Relaxed crystal structures

ScVAsSe2 (P4/nmm), relaxed in r2SCAN+rVV10:
{"group": "P4/nmm", "origin": 2, "cell": {"a": 3.668, "c": 17.291}, "sites": [["Sc", "2c", 0.25, 0.25, 0.369], ["V", "2a", 0.75, 0.25, 0], ["As", "2b", 0.75, 0.25, 0.5], ["Se", "2c", 0.25, 0.25, 0.688], ["Se", "2c", 0.25, 0.25, 0.9039]]}

ScVAsSe2 (R3m), relaxed in r2SCAN+rVV10:
{"group": "R3m", "cell": {"a": 3.664, "c": 27.164}, "sites": [["As", "3a", 0, 0, 0], ["Sc", "3a", 0, 0, 0.3993], ["Se", "3a", 0, 0, 0.7872], ["V", "3a", 0, 0, 0.613], ["Se", "3a", 0, 0, 0.2288]]}

ScVAsSe2 (P2/c), relaxed in r2SCAN+rVV10:
{"group": "P2/c", "cell": {"a": 17.55, "b": 3.736, "c": 6.621, "beta": 90.39}, "sites": [["Sc", "4g", 0.1681, 0.2476, 0.2491], ["V", "4g", 0.3586, 0.2199, 0.9241], ["As", "4g", 0.4338, 0.3084, 0.2383], ["Se", "4g", 0.0892, 0.252, 0.9169], ["Se", "4g", 0.2706, 0.269, 0.5843]]}

ScVAsSe2 (C2/m), relaxed in r2SCAN+rVV10:
{"group": "C2/m", "cell": {"a": 20.121, "b": 3.64, "c": 8.707, "beta": 138.22}, "sites": [["As", "4i", 0.014, 0.5, 0.1615], ["Sc", "4i", 0.8364, 0.5, 1.0201], ["Se", "4i", 0.868, 0, 0.2838], ["Se", "4i", 0.7142, 0.5, 0.2853], ["V", "4i", 0.1487, 0, 0.4486]]}

ScVAsSe2 (R-3m), relaxed in r2SCAN+rVV10:
{"group": "R-3m", "cell": {"a": 3.767, "c": 103.996}, "sites": [["As", "6c", 0, 0, 0.6729], ["Se", "6c", 0, 0, 0.0336], ["Sc", "6c", 0, 0, 0.3806], ["Se", "6c", 0, 0, 0.7308], ["V", "6c", 0, 0, 0.079], ["As", "6c", 0, 0, 0.4259], ["V", "6c", 0, 0, 0.1062], ["Se", "6c", 0, 0, 0.7876], ["Sc", "6c", 0, 0, 0.4716], ["Se", "6c", 0, 0, 0.1516]]}

ScVAsSe2 (P2/m), relaxed in r2SCAN+rVV10:
{"group": "P2/m", "cell": {"a": 6.437, "b": 3.821, "c": 67.998, "beta": 91.68}, "sites": [["V", "1a", 0, 0, 0], ["V", "1e", 0.5, 0.5, 0], ["As", "2m", 0.3496, 0, 0.0203], ["As", "2n", 0.8494, 0.5, 0.0203], ["V", "2m", 0.0118, 0, 0.0409], ["V", "2n", 0.5126, 0.5, 0.041], ["As", "2m", 0.6755, 0, 0.0608], ["As", "2n", 0.1759, 0.5, 0.0607], ["V", "2m", 0.0221, 0, 0.0817], ["V", "2n", 0.5206, 0.5, 0.0818], ["Se", "2m", 0.3648, 0, 0.1036], ["Se", "2n", 0.8648, 0.5, 0.1036], ["V", "2m", 0.0289, 0, 0.1251], ["V", "2n", 0.5286, 0.5, 0.126], ["Se", "2m", 0.708, 0, 0.1466], ["Se", "2n", 0.1956, 0.5, 0.1473], ["Sc", "2m", 0.39, 0, 0.1676], ["Se", "2m", 0.0694, 0, 0.1935], ["Se", "2n", 0.5632, 0.5, 0.1926], ["Sc", "2m", 0.7446, 0, 0.2165], ["Sc", "2n", 0.2331, 0.5, 0.2165], ["Se", "2m", 0.4143, 0, 0.2398], ["Se", "2n", 0.9089, 0.5, 0.2391], ["V", "2n", 0.5883, 0.5, 0.2615], ["Se", "2m", 0.7632, 0, 0.2831], ["Se", "2n", 0.2666, 0.5, 0.2837], ["Sc", "2m", 0.4323, 0, 0.3062], ["Sc", "2n", 0.9438, 0.5, 0.3064], ["Se", "2m", 0.1084, 0, 0.3294], ["Se", "2n", 0.6123, 0.5, 0.3302], ["Sc", "2m", 0.7869, 0, 0.3548], ["Se", "2m", 0.4722, 0, 0.3768], ["Se", "2n", 0.9782, 0.5, 0.3757], ["Sc", "2m", 0.1531, 0, 0.402], ["Sc", "2n", 0.6479, 0.5, 0.4014], ["Se", "2m", 0.8231, 0, 0.4226], ["Se", "2n", 0.319, 0.5, 0.4229], ["As", "2m", 0.4936, 0, 0.4637], ["As", "2n", 0.9931, 0.5, 0.4636], ["As", "2m", 0.1639, 0, 0.4826], ["As", "2n", 0.6647, 0.5, 0.4827]]}

V3As7 (P-3m1), relaxed in r2SCAN+rVV10:
{"group": "P-3m1", "cell": {"a": 3.614, "c": 15.748}, "sites": [["V", "1a", 0, 0, 0], ["As", "2d", "1/3", "2/3", 0.0962], ["V", "2c", 0, 0, 0.1906], ["As", "2d", "2/3", "1/3", 0.2917], ["As", "2d", "1/3", "2/3", 0.3981], ["As", "1b", 0, 0, 0.5]]}

ScVAsSe2 (P1), relaxed in r2SCAN+rVV10:
{"group": "P1", "cell": {"a": 6.462, "b": 6.497, "c": 43.317, "alpha": 88.52, "beta": 87.07, "gamma": 60.19}, "sites": [["Sc", "1a", 0, 0, 0], ["Sc", "1a", 0.026, 0.6661, 0.9223], ["Sc", "1a", 0.0708, 0.0059, 0.7766], ["Sc", "1a", 0.0984, 0.6656, 0.7037], ["Sc", "1a", 0.1426, 0.0054, 0.5578], ["Sc", "1a", 0.3311, 0.3349, 0.9998], ["Sc", "1a", 0.357, 0.0042, 0.9223], ["Sc", "1a", 0.3836, 0.6649, 0.8494], ["Sc", "1a", 0.428, 0.0062, 0.7037], ["Sc", "1a", 0.4561, 0.6654, 0.6307], ["Sc", "1a", 0.6651, 0.6699, 0], ["Sc", "1a", 0.7132, 0.0059, 0.8494], ["Sc", "1a", 0.741, 0.6655, 0.7765], ["Sc", "1a", 0.7853, 0.0068, 0.6307], ["Sc", "1a", 0.8134, 0.6667, 0.5578], ["V", "1a", 0.1708, 0.6695, 0.4864], ["V", "1a", 0.1853, 0.6651, 0.4215], ["V", "1a", 0.2278, 0.675, 0.2916], ["V", "1a", 0.2427, 0.6509, 0.3568], ["V", "1a", 0.2637, 0.6687, 0.2202], ["V", "1a", 0.4999, 0.9911, 0.488], ["V", "1a", 0.5356, 0.0178, 0.4211], ["V", "1a", 0.5393, 0.9939, 0.356], ["V", "1a", 0.5732, 0.0054, 0.2901], ["V", "1a", 0.5931, 0.0019, 0.22], ["V", "1a", 0.8394, 0.3399, 0.4885], ["V", "1a", 0.8508, 0.3145, 0.4226], ["V", "1a", 0.8526, 0.3531, 0.3564], ["V", "1a", 0.9098, 0.3296, 0.2903], ["V", "1a", 0.9255, 0.3366, 0.2212], ["As", "1a", 0.1898, 0.9981, 0.4531], ["As", "1a", 0.1913, 0.335, 0.3886], ["As", "1a", 0.2136, 0.0047, 0.3245], ["As", "1a", 0.2906, 0.3347, 0.1291], ["As", "1a", 0.3009, 0.6679, 0.0991], ["As", "1a", 0.5088, 0.3313, 0.4555], ["As", "1a", 0.5414, 0.6695, 0.3919], ["As", "1a", 0.5579, 0.3333, 0.3233], ["As", "1a", 0.6241, 0.6681, 0.1291], ["As", "1a", 0.6339, 0.0015, 0.0991], ["As", "1a", 0.8395, 0.6685, 0.453], ["As", "1a", 0.88, 0.9964, 0.3865], ["As", "1a", 0.8972, 0.6641, 0.3248], ["As", "1a", 0.9576, 0.001, 0.1291], ["As", "1a", 0.967, 0.3348, 0.0991], ["Se", "1a", 0.0119, 0.335, 0.9594], ["Se", "1a", 0.0396, 0.9965, 0.8865], ["Se", "1a", 0.0572, 0.6752, 0.8134], ["Se", "1a", 0.0852, 0.3358, 0.7405], ["Se", "1a", 0.1122, 0.9957, 0.6673], ["Se", "1a", 0.1291, 0.6754, 0.5944], ["Se", "1a", 0.165, 0.3354, 0.5219], ["Se", "1a", 0.2483, 0.3367, 0.2569], ["Se", "1a", 0.2701, 0.0027, 0.1904], ["Se", "1a", 0.3213, 0.0021, 0.0331], ["Se", "1a", 0.3442, 0.6707, 0.9595], ["Se", "1a", 0.3689, 0.3353, 0.8865], ["Se", "1a", 0.397, 0.9959, 0.8134], ["Se", "1a", 0.4146, 0.6754, 0.7404], ["Se", "1a", 0.4424, 0.336, 0.6674], ["Se", "1a", 0.4692, 0.9964, 0.5943], ["Se", "1a", 0.4876, 0.665, 0.5224], ["Se", "1a", 0.5821, 0.6669, 0.2579], ["Se", "1a", 0.6037, 0.3353, 0.1903], ["Se", "1a", 0.6548, 0.3348, 0.0327], ["Se", "1a", 0.6799, 0.9994, 0.9595], ["Se", "1a", 0.7007, 0.6741, 0.8865], ["Se", "1a", 0.7284, 0.3355, 0.8136], ["Se", "1a", 0.7544, 0.9961, 0.7404], ["Se", "1a", 0.7718, 0.6762, 0.6674], ["Se", "1a", 0.8022, 0.3358, 0.5945], ["Se", "1a", 0.8254, 0.9986, 0.521], ["Se", "1a", 0.9161, 0.0025, 0.2565], ["Se", "1a", 0.9378, 0.6697, 0.1906], ["Se", "1a", 0.9887, 0.6675, 0.0331]]}

ScVAsSe2 (P21/m), relaxed in r2SCAN+rVV10:
{"group": "P2_1/m", "cell": {"a": 6.606, "b": 3.721, "c": 8.86, "beta": 91.91}, "sites": [["Sc", "2e", 0.2547, 0.25, 0.005], ["Se", "2e", 0.0783, 0.75, 0.1801], ["Se", "2e", 0.5967, 0.25, 0.1737], ["V", "2e", 0.9151, 0.25, 0.3655], ["As", "2e", 0.24, 0.25, 0.5055]]}

ScVAsSe2 (P2/m), relaxed in r2SCAN+rVV10:
{"group": "P2/m", "cell": {"a": 6.466, "b": 3.767, "c": 68.749, "beta": 90.19}, "sites": [["Sc", "1a", 0, 0, 0], ["Sc", "1e", 0.5, 0.5, 0], ["Se", "2m", 0.6708, 0, 0.0226], ["Se", "2n", 0.1661, 0.5, 0.0235], ["Sc", "2m", 0.3423, 0, 0.048], ["Se", "2m", 0.017, 0, 0.0688], ["Se", "2n", 0.528, 0.5, 0.0684], ["V", "2m", 0.6919, 0, 0.0907], ["V", "2n", 0.1862, 0.5, 0.0895], ["As", "2m", 0.3563, 0, 0.111], ["As", "2n", 0.856, 0.5, 0.1109], ["V", "2m", 0.6878, 0, 0.1324], ["V", "2n", 0.1938, 0.5, 0.1312], ["Se", "2m", 0.0323, 0, 0.1535], ["Se", "2n", 0.5188, 0.5, 0.1532], ["Sc", "2n", 0.8462, 0.5, 0.1735], ["Se", "2m", 0.682, 0, 0.1987], ["Se", "2n", 0.1765, 0.5, 0.1993], ["Sc", "2m", 0.0194, 0, 0.222], ["Sc", "2n", 0.5063, 0.5, 0.2218], ["Se", "2m", 0.3498, 0, 0.2447], ["Se", "2n", 0.8446, 0.5, 0.2454], ["Sc", "2m", 0.6804, 0, 0.2701], ["Se", "2m", 0.006, 0, 0.2911], ["Se", "2n", 0.4941, 0.5, 0.2905], ["V", "2m", 0.336, 0, 0.3127], ["V", "2n", 0.8366, 0.5, 0.3118], ["As", "2m", 0.6699, 0, 0.3333], ["As", "2n", 0.1692, 0.5, 0.3332], ["V", "2m", 0.3382, 0, 0.3537], ["V", "2n", 0.8342, 0.5, 0.3534], ["Se", "2m", 0.0007, 0, 0.3763], ["Se", "2n", 0.5005, 0.5, 0.3764], ["Sc", "2m", 0.6689, 0, 0.4018], ["Sc", "2n", 0.1681, 0.5, 0.4017], ["Se", "2m", 0.3344, 0, 0.4226], ["Se", "2n", 0.8343, 0.5, 0.4227], ["As", "2m", 0.0002, 0, 0.464], ["As", "2n", 0.5001, 0.5, 0.4639], ["As", "2m", 0.6667, 0, 0.4828], ["As", "2n", 0.1668, 0.5, 0.4828]]}

ScVAsSe2 (P2/m), relaxed in r2SCAN+rVV10:
{"group": "P2/m", "cell": {"a": 6.432, "b": 3.814, "c": 68.785, "beta": 89.92}, "sites": [["V", "1a", 0, 0, 0], ["V", "1e", 0.5, 0.5, 0], ["As", "2m", 0.3413, 0, 0.0202], ["As", "2n", 0.8429, 0.5, 0.02], ["V", "2m", -0.005, 0, 0.041], ["V", "2n", 0.5032, 0.5, 0.04], ["As", "2m", 0.6589, 0, 0.0607], ["As", "2n", 0.158, 0.5, 0.0601], ["V", "2m", 0.0069, 0, 0.0818], ["V", "2n", 0.4938, 0.5, 0.0802], ["Se", "2m", 0.3478, 0, 0.1033], ["Se", "2n", 0.8242, 0.5, 0.1034], ["V", "2m", 0.6789, 0, 0.1274], ["Sc", "2n", 0.1682, 0.5, 0.1271], ["Se", "2m", 0.0085, 0, 0.1486], ["Se", "2n", 0.5127, 0.5, 0.1484], ["V", "2m", 0.3452, 0, 0.1697], ["Se", "2m", 0.6708, 0, 0.1923], ["Se", "2n", 0.1773, 0.5, 0.1916], ["Sc", "2m", 0.0028, 0, 0.2147], ["Sc", "2n", 0.5129, 0.5, 0.2147], ["Se", "2m", 0.3382, 0, 0.2382], ["Se", "2n", 0.8445, 0.5, 0.2373], ["V", "2n", 0.1708, 0.5, 0.2595], ["Se", "2m", 0.0015, 0, 0.2811], ["Se", "2n", 0.4986, 0.5, 0.2817], ["Sc", "2m", 0.3392, 0, 0.3038], ["Sc", "2n", 0.8281, 0.5, 0.304], ["Se", "2m", 0.6698, 0, 0.3268], ["Se", "2n", 0.1664, 0.5, 0.3277], ["Sc", "2m", -0.0015, 0, 0.3519], ["Se", "2m", 0.3197, 0, 0.3737], ["Se", "2n", 0.8132, 0.5, 0.3726], ["Sc", "2m", 0.6462, 0, 0.3986], ["Sc", "2n", 0.1512, 0.5, 0.398], ["Se", "2m", -0.0179, 0, 0.4191], ["Se", "2n", 0.4863, 0.5, 0.4193], ["As", "2m", 0.3245, 0, 0.4593], ["As", "2n", 0.8247, 0.5, 0.4592], ["As", "2m", 0.659, 0, 0.4783], ["As", "2n", 0.1586, 0.5, 0.4783]]}

ScVAsSe2 (P21/m), relaxed in r2SCAN+rVV10:
{"group": "P2_1/m", "cell": {"a": 6.511, "b": 3.743, "c": 68.464, "beta": 91.18}, "sites": [["V", "2e", 0.7776, 0.25, 0.0002], ["As", "2e", 0.0902, 0.25, 0.0225], ["As", "2e", 0.5796, 0.75, 0.0186], ["V", "2e", 0.732, 0.25, 0.0411], ["V", "2e", 0.2829, 0.75, 0.042], ["As", "2e", 0.434, 0.25, 0.0634], ["As", "2e", 0.9267, 0.75, 0.0601], ["V", "2e", 0.7784, 0.25, 0.0829], ["V", "2e", 0.2546, 0.75, 0.0831], ["Se", "2e", 0.1019, 0.25, 0.1054], ["Se", "2e", 0.6023, 0.75, 0.1044], ["V", "2e", 0.772, 0.25, 0.1265], ["V", "2e", 0.2795, 0.75, 0.1274], ["Se", "2e", 0.4559, 0.25, 0.1482], ["Se", "2e", 0.9442, 0.75, 0.1482], ["Sc", "2e", 0.1351, 0.25, 0.1685], ["Se", "2e", 0.813, 0.25, 0.1945], ["Se", "2e", 0.3051, 0.75, 0.1938], ["Sc", "2e", 0.488, 0.25, 0.2172], ["Sc", "2e", 0.9758, 0.75, 0.2174], ["Se", "2e", 0.1585, 0.25, 0.2405], ["Se", "2e", 0.6519, 0.75, 0.2399], ["V", "2e", 0.3326, 0.75, 0.2623], ["Se", "2e", 0.5076, 0.25, 0.2841], ["Se", "2e", 0.0134, 0.75, 0.2846], ["Sc", "2e", 0.1786, 0.25, 0.3074], ["Sc", "2e", 0.6907, 0.75, 0.3072], ["Se", "2e", 0.8537, 0.25, 0.3302], ["Se", "2e", 0.3595, 0.75, 0.331], ["Sc", "2e", 0.5307, 0.25, 0.3555], ["Se", "2e", 0.2167, 0.25, 0.3774], ["Se", "2e", 0.7222, 0.75, 0.3764], ["Sc", "2e", 0.8961, 0.25, 0.4023], ["Sc", "2e", 0.3909, 0.75, 0.4019], ["Se", "2e", 0.5681, 0.25, 0.4231], ["Se", "2e", 0.0634, 0.75, 0.4234], ["As", "2e", 0.2419, 0.25, 0.4637], ["As", "2e", 0.7417, 0.75, 0.4636], ["As", "2e", 0.9128, 0.25, 0.4826], ["As", "2e", 0.413, 0.75, 0.4826]]}

V2AsSe2 (C2/m), relaxed in r2SCAN+rVV10:
{"group": "C2/m", "cell": {"a": 18.73, "b": 3.452, "c": 8.371, "beta": 136}, "sites": [["As", "4i", 0.0032, 0.5, 0.1523], ["V", "4i", 0.8195, 0.5, 0.9889], ["Se", "4i", 0.8739, 0, 0.2724], ["Se", "4i", 0.7137, 0.5, 0.2835], ["V", "4i", 0.1452, 0, 0.4586]]}

ScVAsSe2 (C2/m), relaxed in r2SCAN+rVV10:
{"group": "C2/m", "cell": {"a": 13.14, "b": 3.684, "c": 34.518, "beta": 92.25}, "sites": [["Sc", "4i", 0.0399, 0, 0.406], ["Sc", "4i", 0.1497, 0, 0.7354], ["Sc", "4i", 0.2241, 0, 0.5482], ["Sc", "4i", 0.4132, 0, 0.6898], ["V", "4i", 0.0317, 0, 0.0972], ["V", "4i", 0.2399, 0, 0.139], ["V", "4i", 0.3967, 0, 0.0226], ["V", "4i", 0.4453, 0, 0.1683], ["As", "4i", 0.0618, 0, 0.028], ["As", "4i", 0.2449, 0, 0.9683], ["As", "4i", 0.3303, 0, 0.9058], ["As", "4i", 0.3916, 0, 0.0959], ["Se", "4i", 0.0442, 0, 0.6663], ["Se", "4i", 0.0729, 0, 0.1682], ["Se", "4i", 0.1453, 0, 0.4747], ["Se", "4i", 0.1909, 0, 0.8149], ["Se", "4i", 0.214, 0, 0.283], ["Se", "4i", 0.3291, 0, 0.6173], ["Se", "4i", 0.4087, 0, 0.4297], ["Se", "4i", 0.4795, 0, 0.2434]]}
